Relaxed structures from a DFT study of CO adsorbed on Ir(111) precovered with 9.7 O per nm²

They can include metastable forms and reference structures, such as a clean host or a free molecule. Learned potentials proposed many of the starting structures, and made any amorphous part.

A slab (Ir96O10), relaxed in rev-vdW-DF2 with the first 64 atoms held:
106
Lattice="10.9144 0 0 -5.4572 9.4522 0 0 0 27.5" pbc="T T F"
Ir 1.364 0.788 6
Ir 4.093 0.788 6
Ir 6.822 0.788 6
Ir 9.55 0.788 6
Ir 0 3.151 6
Ir 2.729 3.151 6
Ir 5.457 3.151 6
Ir 8.186 3.151 6
Ir -1.364 5.514 6
Ir 1.364 5.514 6
Ir 4.093 5.514 6
Ir 6.822 5.514 6
Ir -2.729 7.877 6
Ir 0 7.877 6
Ir 2.729 7.877 6
Ir 5.457 7.877 6
Ir 0 0 8.228
Ir 2.729 0 8.228
Ir 5.457 0 8.228
Ir 8.186 0 8.228
Ir -1.364 2.363 8.228
Ir 1.364 2.363 8.228
Ir 4.093 2.363 8.228
Ir 6.822 2.363 8.228
Ir -2.729 4.726 8.228
Ir 0 4.726 8.228
Ir 2.729 4.726 8.228
Ir 5.457 4.726 8.228
Ir -4.093 7.089 8.228
Ir -1.364 7.089 8.228
Ir 1.364 7.089 8.228
Ir 4.093 7.089 8.228
Ir 0 1.575 10.456
Ir 2.729 1.575 10.456
Ir 5.457 1.575 10.456
Ir 8.186 1.575 10.456
Ir -1.364 3.938 10.456
Ir 1.364 3.938 10.456
Ir 4.093 3.938 10.456
Ir 6.822 3.938 10.456
Ir -2.729 6.301 10.456
Ir 0 6.301 10.456
Ir 2.729 6.301 10.456
Ir 5.457 6.301 10.456
Ir -4.093 8.665 10.456
Ir -1.364 8.665 10.456
Ir 1.364 8.665 10.456
Ir 4.093 8.665 10.456
Ir 1.364 0.788 12.684
Ir 4.093 0.788 12.684
Ir 6.822 0.788 12.684
Ir 9.55 0.788 12.684
Ir 0 3.151 12.684
Ir 2.729 3.151 12.684
Ir 5.457 3.151 12.684
Ir 8.186 3.151 12.684
Ir -1.364 5.514 12.684
Ir 1.364 5.514 12.684
Ir 4.093 5.514 12.684
Ir 6.822 5.514 12.684
Ir -2.729 7.877 12.684
Ir 0 7.877 12.684
Ir 2.729 7.877 12.684
Ir 5.457 7.877 12.684
Ir 0.021 0.006 14.912
Ir 5.446 0.009 14.907
Ir 9.546 2.342 14.911
Ir 1.351 2.377 14.915
Ir 4.098 2.367 14.926
Ir 6.845 2.375 14.911
Ir -0.003 4.747 14.89
Ir 2.728 4.701 14.91
Ir 5.457 4.725 14.857
Ir 8.182 4.724 14.924
Ir -1.364 7.068 14.904
Ir 1.386 7.095 14.904
Ir 4.099 7.083 14.922
Ir 6.803 7.101 14.918
Ir -2.708 9.445 14.886
Ir 2.714 9.439 14.891
Ir 2.768 1.595 17.11
Ir -1.394 3.961 17.116
Ir -0.046 6.284 17.146
Ir 1.404 8.623 17.142
Ir 4.094 8.617 17.115
Ir -1.343 8.711 17.143
Ir 0.005 1.569 17.221
Ir 5.392 1.559 17.154
Ir 8.207 1.601 17.175
Ir 1.387 3.921 17.175
Ir 4.06 3.908 17.195
Ir 6.867 3.909 17.195
Ir -2.679 6.25 17.151
Ir 5.466 6.345 17.19
Ir 2.76 6.365 17.153
Ir -4.109 8.654 17.171
O 1.469 0.815 18.45
O 6.806 0.787 18.403
O -0.066 3.216 18.447
O 1.385 5.535 18.409
O 6.847 5.519 18.449
O -2.709 7.855 18.41
O 0.006 7.872 18.445
O 9.532 0.678 18.451
O 5.466 3.125 18.454
O 4.082 5.518 18.451

A slab (Ir96O10), relaxed in rev-vdW-DF2 with the first 64 atoms held:
106
Lattice="10.9144 0 0 -5.4572 9.4522 0 0 0 27.5" pbc="T T F"
Ir 1.364 0.788 6
Ir 4.093 0.788 6
Ir 6.822 0.788 6
Ir 9.55 0.788 6
Ir 0 3.151 6
Ir 2.729 3.151 6
Ir 5.457 3.151 6
Ir 8.186 3.151 6
Ir -1.364 5.514 6
Ir 1.364 5.514 6
Ir 4.093 5.514 6
Ir 6.822 5.514 6
Ir -2.729 7.877 6
Ir 0 7.877 6
Ir 2.729 7.877 6
Ir 5.457 7.877 6
Ir 0 0 8.228
Ir 2.729 0 8.228
Ir 5.457 0 8.228
Ir 8.186 0 8.228
Ir -1.364 2.363 8.228
Ir 1.364 2.363 8.228
Ir 4.093 2.363 8.228
Ir 6.822 2.363 8.228
Ir -2.729 4.726 8.228
Ir 0 4.726 8.228
Ir 2.729 4.726 8.228
Ir 5.457 4.726 8.228
Ir -4.093 7.089 8.228
Ir -1.364 7.089 8.228
Ir 1.364 7.089 8.228
Ir 4.093 7.089 8.228
Ir 0 1.575 10.456
Ir 2.729 1.575 10.456
Ir 5.457 1.575 10.456
Ir 8.186 1.575 10.456
Ir -1.364 3.938 10.456
Ir 1.364 3.938 10.456
Ir 4.093 3.938 10.456
Ir 6.822 3.938 10.456
Ir -2.729 6.301 10.456
Ir 0 6.301 10.456
Ir 2.729 6.301 10.456
Ir 5.457 6.301 10.456
Ir -4.093 8.665 10.456
Ir -1.364 8.665 10.456
Ir 1.364 8.665 10.456
Ir 4.093 8.665 10.456
Ir 1.364 0.788 12.684
Ir 4.093 0.788 12.684
Ir 6.822 0.788 12.684
Ir 9.55 0.788 12.684
Ir 0 3.151 12.684
Ir 2.729 3.151 12.684
Ir 5.457 3.151 12.684
Ir 8.186 3.151 12.684
Ir -1.364 5.514 12.684
Ir 1.364 5.514 12.684
Ir 4.093 5.514 12.684
Ir 6.822 5.514 12.684
Ir -2.729 7.877 12.684
Ir 0 7.877 12.684
Ir 2.729 7.877 12.684
Ir 5.457 7.877 12.684
Ir 0.001 0 14.847
Ir -2.727 4.726 14.846
Ir 5.457 0.002 14.859
Ir 1.368 2.359 14.92
Ir 4.111 2.375 14.914
Ir 6.819 2.361 14.943
Ir 9.538 2.355 14.883
Ir 0.004 4.719 14.923
Ir 2.728 4.728 14.858
Ir 5.455 4.719 14.947
Ir -1.36 7.085 14.92
Ir 1.383 7.101 14.915
Ir 4.09 7.087 14.942
Ir 6.81 7.081 14.884
Ir -2.725 9.445 14.923
Ir 2.727 9.445 14.947
Ir 2.634 1.513 17.148
Ir 0.025 1.573 17.104
Ir -1.347 3.951 17.107
Ir -0.094 6.239 17.148
Ir -2.703 6.3 17.104
Ir -4.075 8.677 17.107
Ir 5.438 1.598 17.198
Ir 8.208 1.588 17.209
Ir 1.293 3.877 17.173
Ir 4.106 3.895 17.201
Ir 6.811 3.922 17.189
Ir 2.713 6.324 17.197
Ir 5.479 6.312 17.209
Ir -1.437 8.604 17.173
Ir 1.378 8.62 17.201
Ir 4.081 8.651 17.189
O 4.028 0.757 18.421
O 9.647 0.816 18.444
O 2.68 3.091 18.434
O 1.301 5.483 18.419
O 6.92 5.542 18.443
O -0.048 7.817 18.433
O 5.534 7.944 18.449
O 6.803 0.764 18.458
O 8.263 3.218 18.451
O 4.075 5.49 18.46

A slab (Ir96O10), relaxed in rev-vdW-DF2 with the first 64 atoms held:
106
Lattice="10.9144 0 0 -5.4572 9.4522 0 0 0 27.5" pbc="T T F"
Ir 1.364 0.788 6
Ir 4.093 0.788 6
Ir 6.822 0.788 6
Ir 9.55 0.788 6
Ir 0 3.151 6
Ir 2.729 3.151 6
Ir 5.457 3.151 6
Ir 8.186 3.151 6
Ir -1.364 5.514 6
Ir 1.364 5.514 6
Ir 4.093 5.514 6
Ir 6.822 5.514 6
Ir -2.729 7.877 6
Ir 0 7.877 6
Ir 2.729 7.877 6
Ir 5.457 7.877 6
Ir 0 0 8.228
Ir 2.729 0 8.228
Ir 5.457 0 8.228
Ir 8.186 0 8.228
Ir -1.364 2.363 8.228
Ir 1.364 2.363 8.228
Ir 4.093 2.363 8.228
Ir 6.822 2.363 8.228
Ir -2.729 4.726 8.228
Ir 0 4.726 8.228
Ir 2.729 4.726 8.228
Ir 5.457 4.726 8.228
Ir -4.093 7.089 8.228
Ir -1.364 7.089 8.228
Ir 1.364 7.089 8.228
Ir 4.093 7.089 8.228
Ir 0 1.575 10.456
Ir 2.729 1.575 10.456
Ir 5.457 1.575 10.456
Ir 8.186 1.575 10.456
Ir -1.364 3.938 10.456
Ir 1.364 3.938 10.456
Ir 4.093 3.938 10.456
Ir 6.822 3.938 10.456
Ir -2.729 6.301 10.456
Ir 0 6.301 10.456
Ir 2.729 6.301 10.456
Ir 5.457 6.301 10.456
Ir -4.093 8.665 10.456
Ir -1.364 8.665 10.456
Ir 1.364 8.665 10.456
Ir 4.093 8.665 10.456
Ir 1.364 0.788 12.684
Ir 4.093 0.788 12.684
Ir 6.822 0.788 12.684
Ir 9.55 0.788 12.684
Ir 0 3.151 12.684
Ir 2.729 3.151 12.684
Ir 5.457 3.151 12.684
Ir 8.186 3.151 12.684
Ir -1.364 5.514 12.684
Ir 1.364 5.514 12.684
Ir 4.093 5.514 12.684
Ir 6.822 5.514 12.684
Ir -2.729 7.877 12.684
Ir 0 7.877 12.684
Ir 2.729 7.877 12.684
Ir 5.457 7.877 12.684
Ir 2.711 0.011 14.918
Ir 1.378 2.364 14.914
Ir 4.118 2.35 14.884
Ir 6.834 2.354 14.917
Ir 9.54 2.375 14.91
Ir -2.726 4.737 14.883
Ir 0.019 4.712 14.883
Ir 2.735 4.749 14.881
Ir 5.437 4.729 14.903
Ir -4.079 7.083 14.892
Ir -1.36 7.082 14.934
Ir 1.347 7.098 14.917
Ir 0 9.428 14.908
Ir 2.744 9.442 14.886
Ir 5.463 9.431 14.916
Ir 4.103 7.09 14.952
Ir 0.02 1.628 17.093
Ir 5.502 1.636 17.138
Ir -1.349 3.921 17.099
Ir 4.1 3.925 17.102
Ir 6.789 3.904 17.09
Ir 2.671 1.592 17.158
Ir 8.206 1.691 17.186
Ir 1.351 3.885 17.167
Ir 5.404 6.192 17.186
Ir -0.009 6.311 17.171
Ir 2.766 6.266 17.163
Ir -1.318 8.628 17.157
Ir 1.31 8.643 17.175
Ir -4.071 8.718 17.176
Ir 4.075 8.707 17.227
Ir -2.765 6.256 17.252
O 4.106 0.817 18.374
O 6.835 0.831 18.443
O 1.367 5.477 18.419
O 2.69 7.848 18.449
O 5.487 7.832 18.405
O 9.615 0.92 18.454
O 2.786 3.175 18.466
O -1.334 5.394 18.467
O 6.763 5.367 18.483
O -2.703 7.924 18.461

A slab (Ir96O10), relaxed in rev-vdW-DF2 with the first 64 atoms held:
106
Lattice="10.9144 0 0 -5.4572 9.4522 0 0 0 27.5" pbc="T T F"
Ir 1.364 0.788 6
Ir 4.093 0.788 6
Ir 6.822 0.788 6
Ir 9.55 0.788 6
Ir 0 3.151 6
Ir 2.729 3.151 6
Ir 5.457 3.151 6
Ir 8.186 3.151 6
Ir -1.364 5.514 6
Ir 1.364 5.514 6
Ir 4.093 5.514 6
Ir 6.822 5.514 6
Ir -2.729 7.877 6
Ir 0 7.877 6
Ir 2.729 7.877 6
Ir 5.457 7.877 6
Ir 0 0 8.228
Ir 2.729 0 8.228
Ir 5.457 0 8.228
Ir 8.186 0 8.228
Ir -1.364 2.363 8.228
Ir 1.364 2.363 8.228
Ir 4.093 2.363 8.228
Ir 6.822 2.363 8.228
Ir -2.729 4.726 8.228
Ir 0 4.726 8.228
Ir 2.729 4.726 8.228
Ir 5.457 4.726 8.228
Ir -4.093 7.089 8.228
Ir -1.364 7.089 8.228
Ir 1.364 7.089 8.228
Ir 4.093 7.089 8.228
Ir 0 1.575 10.456
Ir 2.729 1.575 10.456
Ir 5.457 1.575 10.456
Ir 8.186 1.575 10.456
Ir -1.364 3.938 10.456
Ir 1.364 3.938 10.456
Ir 4.093 3.938 10.456
Ir 6.822 3.938 10.456
Ir -2.729 6.301 10.456
Ir 0 6.301 10.456
Ir 2.729 6.301 10.456
Ir 5.457 6.301 10.456
Ir -4.093 8.665 10.456
Ir -1.364 8.665 10.456
Ir 1.364 8.665 10.456
Ir 4.093 8.665 10.456
Ir 1.364 0.788 12.684
Ir 4.093 0.788 12.684
Ir 6.822 0.788 12.684
Ir 9.55 0.788 12.684
Ir 0 3.151 12.684
Ir 2.729 3.151 12.684
Ir 5.457 3.151 12.684
Ir 8.186 3.151 12.684
Ir -1.364 5.514 12.684
Ir 1.364 5.514 12.684
Ir 4.093 5.514 12.684
Ir 6.822 5.514 12.684
Ir -2.729 7.877 12.684
Ir 0 7.877 12.684
Ir 2.729 7.877 12.684
Ir 5.457 7.877 12.684
Ir -0.002 0.02 14.893
Ir 5.457 0.018 14.887
Ir 1.366 2.345 14.896
Ir 4.11 2.382 14.917
Ir 6.821 2.364 14.941
Ir 9.534 2.373 14.906
Ir 0.004 4.746 14.881
Ir 2.725 4.706 14.901
Ir 5.454 4.743 14.894
Ir 8.188 4.704 14.907
Ir -1.382 7.098 14.914
Ir 1.362 7.093 14.917
Ir 4.107 7.104 14.914
Ir 6.824 7.069 14.916
Ir -2.732 9.43 14.901
Ir 2.728 9.43 14.914
Ir 0.095 1.581 17.147
Ir 2.693 1.561 17.088
Ir 1.383 3.924 17.085
Ir 0.062 6.277 17.147
Ir 2.68 6.276 17.089
Ir -4.081 8.694 17.111
Ir 5.418 1.536 17.225
Ir 8.2 1.63 17.155
Ir -1.363 3.888 17.167
Ir 4 3.925 17.183
Ir 6.88 3.923 17.179
Ir -2.72 6.345 17.161
Ir -1.452 8.635 17.18
Ir 1.414 8.59 17.173
Ir 4.082 8.629 17.179
Ir 5.447 6.291 17.253
O 6.877 0.736 18.42
O 9.582 0.806 18.401
O 5.435 3.185 18.421
O -1.322 5.506 18.409
O -0.003 7.85 18.439
O 3.959 0.789 18.47
O 0.105 3.167 18.463
O 3.942 5.52 18.473
O 6.883 5.5 18.463
O 5.53 7.963 18.467

A slab (CIr96O11), relaxed in rev-vdW-DF2 with the first 64 atoms held:
108
Lattice="10.9144 0 0 -5.4572 9.4522 0 0 0 27.5" pbc="T T F"
Ir 1.364 0.788 6
Ir 4.093 0.788 6
Ir 6.822 0.788 6
Ir 9.55 0.788 6
Ir 0 3.151 6
Ir 2.729 3.151 6
Ir 5.457 3.151 6
Ir 8.186 3.151 6
Ir -1.364 5.514 6
Ir 1.364 5.514 6
Ir 4.093 5.514 6
Ir 6.822 5.514 6
Ir -2.729 7.877 6
Ir 0 7.877 6
Ir 2.729 7.877 6
Ir 5.457 7.877 6
Ir 0 0 8.228
Ir 2.729 0 8.228
Ir 5.457 0 8.228
Ir 8.186 0 8.228
Ir -1.364 2.363 8.228
Ir 1.364 2.363 8.228
Ir 4.093 2.363 8.228
Ir 6.822 2.363 8.228
Ir -2.729 4.726 8.228
Ir 0 4.726 8.228
Ir 2.729 4.726 8.228
Ir 5.457 4.726 8.228
Ir -4.093 7.089 8.228
Ir -1.364 7.089 8.228
Ir 1.364 7.089 8.228
Ir 4.093 7.089 8.228
Ir 0 1.575 10.456
Ir 2.729 1.575 10.456
Ir 5.457 1.575 10.456
Ir 8.186 1.575 10.456
Ir -1.364 3.938 10.456
Ir 1.364 3.938 10.456
Ir 4.093 3.938 10.456
Ir 6.822 3.938 10.456
Ir -2.729 6.301 10.456
Ir 0 6.301 10.456
Ir 2.729 6.301 10.456
Ir 5.457 6.301 10.456
Ir -4.093 8.665 10.456
Ir -1.364 8.665 10.456
Ir 1.364 8.665 10.456
Ir 4.093 8.665 10.456
Ir 1.364 0.788 12.684
Ir 4.093 0.788 12.684
Ir 6.822 0.788 12.684
Ir 9.55 0.788 12.684
Ir 0 3.151 12.684
Ir 2.729 3.151 12.684
Ir 5.457 3.151 12.684
Ir 8.186 3.151 12.684
Ir -1.364 5.514 12.684
Ir 1.364 5.514 12.684
Ir 4.093 5.514 12.684
Ir 6.822 5.514 12.684
Ir -2.729 7.877 12.684
Ir 0 7.877 12.684
Ir 2.729 7.877 12.684
Ir 5.457 7.877 12.684
Ir 2.735 0 14.92
Ir 10.909 0.001 14.921
Ir 1.367 2.331 14.906
Ir 4.11 2.369 14.91
Ir 6.824 2.361 14.93
Ir 9.54 2.37 14.909
Ir -2.712 4.717 14.88
Ir 0.02 4.737 14.898
Ir 2.714 4.736 14.903
Ir 5.443 4.718 14.883
Ir -1.391 7.104 14.917
Ir 1.368 7.09 14.936
Ir 4.123 7.105 14.912
Ir 6.823 7.081 14.922
Ir 0.009 9.441 14.885
Ir 2.719 9.441 14.885
Ir 2.704 1.539 17.131
Ir 0.038 1.551 17.133
Ir -1.397 3.918 17.145
Ir 4.14 3.917 17.147
Ir 6.827 3.922 17.114
Ir 1.371 3.995 17.139
Ir 0.032 6.265 17.149
Ir 2.699 6.264 17.149
Ir 5.472 1.663 17.183
Ir 8.196 1.66 17.18
Ir -2.749 6.315 17.156
Ir 5.493 6.322 17.156
Ir -1.399 8.65 17.159
Ir 1.371 8.701 17.25
Ir 4.138 8.661 17.16
Ir -4.088 8.659 17.311
O 4.086 0.806 18.431
O 9.581 0.807 18.435
O 2.724 3.14 18.414
O 0.019 3.151 18.419
O -1.367 5.505 18.43
O 4.106 5.509 18.423
O -0.049 7.83 18.444
O 2.793 7.83 18.443
O 6.831 0.886 18.474
O 6.827 5.45 18.457
C -4.079 8.656 19.169
O -4.072 8.653 20.318

A slab (CIr96O11), relaxed in rev-vdW-DF2 with the first 64 atoms held:
108
Lattice="10.9144 0 0 -5.4572 9.4522 0 0 0 27.5" pbc="T T F"
Ir 1.364 0.788 6
Ir 4.093 0.788 6
Ir 6.822 0.788 6
Ir 9.55 0.788 6
Ir 0 3.151 6
Ir 2.729 3.151 6
Ir 5.457 3.151 6
Ir 8.186 3.151 6
Ir -1.364 5.514 6
Ir 1.364 5.514 6
Ir 4.093 5.514 6
Ir 6.822 5.514 6
Ir -2.729 7.877 6
Ir 0 7.877 6
Ir 2.729 7.877 6
Ir 5.457 7.877 6
Ir 0 0 8.228
Ir 2.729 0 8.228
Ir 5.457 0 8.228
Ir 8.186 0 8.228
Ir -1.364 2.363 8.228
Ir 1.364 2.363 8.228
Ir 4.093 2.363 8.228
Ir 6.822 2.363 8.228
Ir -2.729 4.726 8.228
Ir 0 4.726 8.228
Ir 2.729 4.726 8.228
Ir 5.457 4.726 8.228
Ir -4.093 7.089 8.228
Ir -1.364 7.089 8.228
Ir 1.364 7.089 8.228
Ir 4.093 7.089 8.228
Ir 0 1.575 10.456
Ir 2.729 1.575 10.456
Ir 5.457 1.575 10.456
Ir 8.186 1.575 10.456
Ir -1.364 3.938 10.456
Ir 1.364 3.938 10.456
Ir 4.093 3.938 10.456
Ir 6.822 3.938 10.456
Ir -2.729 6.301 10.456
Ir 0 6.301 10.456
Ir 2.729 6.301 10.456
Ir 5.457 6.301 10.456
Ir -4.093 8.665 10.456
Ir -1.364 8.665 10.456
Ir 1.364 8.665 10.456
Ir 4.093 8.665 10.456
Ir 1.364 0.788 12.684
Ir 4.093 0.788 12.684
Ir 6.822 0.788 12.684
Ir 9.55 0.788 12.684
Ir 0 3.151 12.684
Ir 2.729 3.151 12.684
Ir 5.457 3.151 12.684
Ir 8.186 3.151 12.684
Ir -1.364 5.514 12.684
Ir 1.364 5.514 12.684
Ir 4.093 5.514 12.684
Ir 6.822 5.514 12.684
Ir -2.729 7.877 12.684
Ir 0 7.877 12.684
Ir 2.729 7.877 12.684
Ir 5.457 7.877 12.684
Ir 2.734 0 14.924
Ir 5.474 0.009 14.909
Ir 8.175 0.011 14.908
Ir 1.364 2.344 14.91
Ir -1.359 2.383 14.882
Ir 4.093 2.362 14.859
Ir 6.823 2.359 14.949
Ir 0.006 4.721 14.934
Ir 2.747 4.738 14.916
Ir 5.448 4.707 14.92
Ir 8.168 4.717 14.882
Ir -4.078 7.094 14.895
Ir -1.373 7.087 14.927
Ir 1.352 7.08 14.885
Ir 4.102 7.09 14.915
Ir 5.455 9.434 14.893
Ir 0.016 1.56 17.087
Ir 1.325 3.831 17.139
Ir 5.452 6.337 17.09
Ir 4.151 8.642 17.137
Ir -1.413 8.659 17.137
Ir 2.687 1.542 17.16
Ir 5.487 1.542 17.202
Ir 8.18 1.53 17.173
Ir -1.323 3.911 17.166
Ir 4.07 3.962 17.2
Ir 6.812 3.965 17.241
Ir -2.761 6.348 17.154
Ir 0.001 6.314 17.182
Ir 2.834 6.309 17.168
Ir 1.401 8.718 17.179
Ir -4.097 8.661 17.276
O 4.051 0.755 18.44
O 9.642 0.78 18.436
O 8.239 3.112 18.442
O -1.387 5.506 18.438
O 1.428 5.461 18.352
O -0.004 7.919 18.423
O 2.675 3.117 18.465
O 5.423 3.132 18.468
O 6.753 5.622 18.465
O 2.797 7.878 18.466
C -4.128 8.677 19.136
O -4.141 8.689 20.286

A slab (CIr96O11), relaxed in rev-vdW-DF2 with the first 64 atoms held:
108
Lattice="10.9144 0 0 -5.4572 9.4522 0 0 0 27.5" pbc="T T F"
Ir 1.364 0.788 6
Ir 4.093 0.788 6
Ir 6.822 0.788 6
Ir 9.55 0.788 6
Ir 0 3.151 6
Ir 2.729 3.151 6
Ir 5.457 3.151 6
Ir 8.186 3.151 6
Ir -1.364 5.514 6
Ir 1.364 5.514 6
Ir 4.093 5.514 6
Ir 6.822 5.514 6
Ir -2.729 7.877 6
Ir 0 7.877 6
Ir 2.729 7.877 6
Ir 5.457 7.877 6
Ir 0 0 8.228
Ir 2.729 0 8.228
Ir 5.457 0 8.228
Ir 8.186 0 8.228
Ir -1.364 2.363 8.228
Ir 1.364 2.363 8.228
Ir 4.093 2.363 8.228
Ir 6.822 2.363 8.228
Ir -2.729 4.726 8.228
Ir 0 4.726 8.228
Ir 2.729 4.726 8.228
Ir 5.457 4.726 8.228
Ir -4.093 7.089 8.228
Ir -1.364 7.089 8.228
Ir 1.364 7.089 8.228
Ir 4.093 7.089 8.228
Ir 0 1.575 10.456
Ir 2.729 1.575 10.456
Ir 5.457 1.575 10.456
Ir 8.186 1.575 10.456
Ir -1.364 3.938 10.456
Ir 1.364 3.938 10.456
Ir 4.093 3.938 10.456
Ir 6.822 3.938 10.456
Ir -2.729 6.301 10.456
Ir 0 6.301 10.456
Ir 2.729 6.301 10.456
Ir 5.457 6.301 10.456
Ir -4.093 8.665 10.456
Ir -1.364 8.665 10.456
Ir 1.364 8.665 10.456
Ir 4.093 8.665 10.456
Ir 1.364 0.788 12.684
Ir 4.093 0.788 12.684
Ir 6.822 0.788 12.684
Ir 9.55 0.788 12.684
Ir 0 3.151 12.684
Ir 2.729 3.151 12.684
Ir 5.457 3.151 12.684
Ir 8.186 3.151 12.684
Ir -1.364 5.514 12.684
Ir 1.364 5.514 12.684
Ir 4.093 5.514 12.684
Ir 6.822 5.514 12.684
Ir -2.729 7.877 12.684
Ir 0 7.877 12.684
Ir 2.729 7.877 12.684
Ir 5.457 7.877 12.684
Ir 2.738 0.002 14.923
Ir 5.469 0.001 14.906
Ir 8.18 0 14.904
Ir 10.912 0.001 14.924
Ir 1.366 2.328 14.916
Ir -1.368 2.368 14.904
Ir 4.102 2.369 14.905
Ir 6.823 2.362 14.893
Ir 0.015 4.732 14.897
Ir 2.72 4.731 14.902
Ir 5.457 4.715 14.905
Ir 8.19 4.715 14.906
Ir -1.39 7.104 14.915
Ir 1.367 7.072 14.897
Ir 4.125 7.105 14.916
Ir 6.825 7.08 14.924
Ir -1.376 3.916 17.138
Ir 4.123 3.921 17.141
Ir 1.372 3.988 17.148
Ir 0.049 6.273 17.146
Ir 2.69 6.27 17.148
Ir 1.378 8.685 17.137
Ir 0.026 1.548 17.154
Ir 2.715 1.54 17.152
Ir 5.513 1.598 17.175
Ir 8.142 1.601 17.171
Ir 6.829 3.878 17.174
Ir -2.729 6.328 17.152
Ir 5.482 6.332 17.154
Ir -1.387 8.651 17.151
Ir 4.13 8.655 17.155
Ir -4.086 8.661 17.31
O 4.116 0.788 18.437
O 9.541 0.793 18.435
O 0.014 3.142 18.429
O 2.732 3.137 18.425
O -1.357 5.511 18.425
O 4.107 5.518 18.424
O 6.833 5.49 18.439
O 0.007 7.873 18.426
O 2.743 7.87 18.43
O 6.82 2.364 18.584
C -4.079 8.66 19.169
O -4.073 8.66 20.318

A slab (Ir96O10), relaxed in rev-vdW-DF2 with the first 64 atoms held:
106
Lattice="10.9144 0 0 -5.4572 9.4522 0 0 0 27.5" pbc="T T F"
Ir 1.364 0.788 6
Ir 4.093 0.788 6
Ir 6.822 0.788 6
Ir 9.55 0.788 6
Ir 0 3.151 6
Ir 2.729 3.151 6
Ir 5.457 3.151 6
Ir 8.186 3.151 6
Ir -1.364 5.514 6
Ir 1.364 5.514 6
Ir 4.093 5.514 6
Ir 6.822 5.514 6
Ir -2.729 7.877 6
Ir 0 7.877 6
Ir 2.729 7.877 6
Ir 5.457 7.877 6
Ir 0 0 8.228
Ir 2.729 0 8.228
Ir 5.457 0 8.228
Ir 8.186 0 8.228
Ir -1.364 2.363 8.228
Ir 1.364 2.363 8.228
Ir 4.093 2.363 8.228
Ir 6.822 2.363 8.228
Ir -2.729 4.726 8.228
Ir 0 4.726 8.228
Ir 2.729 4.726 8.228
Ir 5.457 4.726 8.228
Ir -4.093 7.089 8.228
Ir -1.364 7.089 8.228
Ir 1.364 7.089 8.228
Ir 4.093 7.089 8.228
Ir 0 1.575 10.456
Ir 2.729 1.575 10.456
Ir 5.457 1.575 10.456
Ir 8.186 1.575 10.456
Ir -1.364 3.938 10.456
Ir 1.364 3.938 10.456
Ir 4.093 3.938 10.456
Ir 6.822 3.938 10.456
Ir -2.729 6.301 10.456
Ir 0 6.301 10.456
Ir 2.729 6.301 10.456
Ir 5.457 6.301 10.456
Ir -4.093 8.665 10.456
Ir -1.364 8.665 10.456
Ir 1.364 8.665 10.456
Ir 4.093 8.665 10.456
Ir 1.364 0.788 12.684
Ir 4.093 0.788 12.684
Ir 6.822 0.788 12.684
Ir 9.55 0.788 12.684
Ir 0 3.151 12.684
Ir 2.729 3.151 12.684
Ir 5.457 3.151 12.684
Ir 8.186 3.151 12.684
Ir -1.364 5.514 12.684
Ir 1.364 5.514 12.684
Ir 4.093 5.514 12.684
Ir 6.822 5.514 12.684
Ir -2.729 7.877 12.684
Ir 0 7.877 12.684
Ir 2.729 7.877 12.684
Ir 5.457 7.877 12.684
Ir 2.748 0.01 14.913
Ir 5.479 0.012 14.912
Ir 8.17 0.012 14.909
Ir -1.363 2.384 14.882
Ir 1.365 2.353 14.91
Ir 4.095 2.366 14.861
Ir 0.006 4.722 14.938
Ir 2.746 4.74 14.919
Ir 5.448 4.702 14.922
Ir 8.17 4.713 14.887
Ir -4.08 7.081 14.878
Ir -1.367 7.084 14.931
Ir 1.351 7.081 14.888
Ir 4.093 7.089 14.916
Ir 5.444 9.44 14.881
Ir 6.824 2.359 14.951
Ir 0.024 1.547 17.089
Ir 1.322 3.826 17.14
Ir 5.458 6.35 17.096
Ir -4.095 8.66 17.054
Ir -1.435 8.655 17.149
Ir 2.665 1.521 17.186
Ir 5.479 1.543 17.206
Ir 8.186 1.527 17.177
Ir -1.326 3.906 17.166
Ir 4.074 3.958 17.198
Ir 6.811 3.973 17.249
Ir 0.001 6.319 17.182
Ir 2.841 6.308 17.17
Ir -2.773 6.371 17.169
Ir 4.181 8.637 17.157
Ir 1.4 8.727 17.18
O 1.428 5.461 18.349
O 4.043 0.75 18.45
O 9.657 0.774 18.443
O 8.239 3.11 18.445
O -1.399 5.51 18.428
O -0.01 7.926 18.419
O 2.675 3.109 18.462
O 5.422 3.132 18.472
O 6.748 5.639 18.475
O 2.803 7.887 18.459
